Relaxed structures: Rb4Ca3CdCl12

A uniaxial stress strained Rb4Ca3CdCl12 along [001]. Positive strain is tensile. The atoms and the rest of the lattice relaxed, so that the only stress is the imposed one.

Rb4Ca3CdCl12 (Im-3m), -0.75% uniaxial strain along [001], relaxed in LDA (VASP):
{"group": "I4/mmm", "cell": {"a": 10.388, "c": 10.298}, "sites": [["Ca", "2a", 0, 0, 0], ["Ca", "4c", 0, 0.5, 0], ["Cd", "2b", 0, 0, 0.5], ["Cl", "4d", 0, 0.5, 0.25], ["Cl", "4e", 0, 0, 0.2537], ["Cl", "8i", 0, 0.25, 0], ["Cl", "8j", 0, 0.2466, 0.5], ["Rb", "8f", 0.25, 0.25, 0.25]]}

Rb4Ca3CdCl12 (Im-3m), +0.75% uniaxial strain along [001], relaxed in LDA (VASP):
{"group": "I4/mmm", "cell": {"a": 10.363, "c": 10.453}, "sites": [["Ca", "2a", 0, 0, 0], ["Ca", "4c", 0, 0.5, 0], ["Cd", "2b", 0, 0, 0.5], ["Cl", "4d", 0, 0.5, 0.25], ["Cl", "4e", 0, 0, 0.2534], ["Cl", "8i", 0, 0.25, 0], ["Cl", "8j", 0, 0.2463, 0.5], ["Rb", "8f", 0.25, 0.25, 0.25]]}

Rb4Ca3CdCl12 (Im-3m), +1.5% uniaxial strain along [001], relaxed in LDA (VASP):
{"group": "I4/mmm", "cell": {"a": 10.352, "c": 10.531}, "sites": [["Ca", "2a", 0, 0, 0], ["Ca", "4c", 0, 0.5, 0], ["Cd", "2b", 0, 0, 0.5], ["Cl", "4d", 0, 0.5, 0.25], ["Cl", "4e", 0, 0, 0.2532], ["Cl", "8i", 0, 0.2501, 0], ["Cl", "8j", 0, 0.2462, 0.5], ["Rb", "8f", 0.25, 0.25, 0.25]]}

Rb4Ca3CdCl12 (Im-3m), +1.5% uniaxial strain along [001], other dimensions held, relaxed in LDA (VASP):
{"group": "I4/mmm", "cell": {"a": 10.376, "c": 10.531}, "sites": [["Ca", "2a", 0, 0, 0], ["Ca", "4c", 0, 0.5, 0], ["Cd", "2b", 0, 0, 0.5], ["Cl", "4d", 0, 0.5, 0.25], ["Cl", "4e", 0, 0, 0.2533], ["Cl", "8i", 0, 0.2501, 0], ["Cl", "8j", 0, 0.2462, 0.5], ["Rb", "8f", 0.25, 0.25, 0.25]]}
